Relaxed structures from a DFT study of gaseous CoCl2(NH3); name: amminedichlorocobalt

They can include metastable forms and fragments. An ion may have rearranged or come apart. Learned potentials proposed many of the starting structures.

The cation of CoCl2(NH3) (2 Cl, 1 Co, 3 H and 1 N atoms, charge +1, quintet), relaxed in ωB97X-D3(BJ):
7
pbc="F F F"
Co 0.733 0.723 -0.409
Cl 0.246 1.313 -2.304
Cl 2.523 0.632 0.572
N -0.682 -0.493 0.423
H -1.277 -0.905 -0.295
H -0.247 -1.26 0.935
H -1.297 -0.01 1.079

The anion of CoCl2(NH3) (2 Cl, 1 Co, 3 H and 1 N atoms, charge -1, triplet), relaxed in ωB97X-D3(BJ):
7
pbc="F F F"
Co -1.307 -1.075 0.475
Cl 0.102 -2.724 0.665
Cl -2.591 0.676 0.272
N 1.183 0.981 -0.34
H 0.953 0.678 -1.281
H 1.35 0.12 0.175
H 0.309 1.344 0.034

The neutral form of CoCl(NH3) (1 Cl, 1 Co, 3 H and 1 N atoms, triplet), relaxed in ωB97X-D3(BJ):
6
pbc="F F F"
Co -0.191 0.475 1.047
Cl -0.541 1.335 2.949
N 0.138 -0.341 -0.752
H -0.682 -0.257 -1.347
H 0.913 0.116 -1.225
H 0.363 -1.328 -0.671

The cation of CoCl(NH3) (1 Cl, 1 Co, 3 H and 1 N atoms, charge +1, quartet), relaxed in ωB97X-D3(BJ):
6
pbc="F F F"
Co -0.192 0.494 1.082
Cl -0.525 1.337 2.933
N 0.132 -0.336 -0.738
H -0.677 -0.259 -1.357
H 0.911 0.097 -1.237
H 0.351 -1.333 -0.684

The anion of CoCl(NH3) (1 Cl, 1 Co, 3 H and 1 N atoms, charge -1, quartet), relaxed in ωB97X-D3(BJ):
6
pbc="F F F"
Co -0.224 0.791 0.845
Cl -0.635 2.243 2.393
N 0.156 -0.554 -0.591
H 0.754 -0.188 -1.34
H 0.637 -1.392 -0.246
H -0.688 -0.899 -1.061
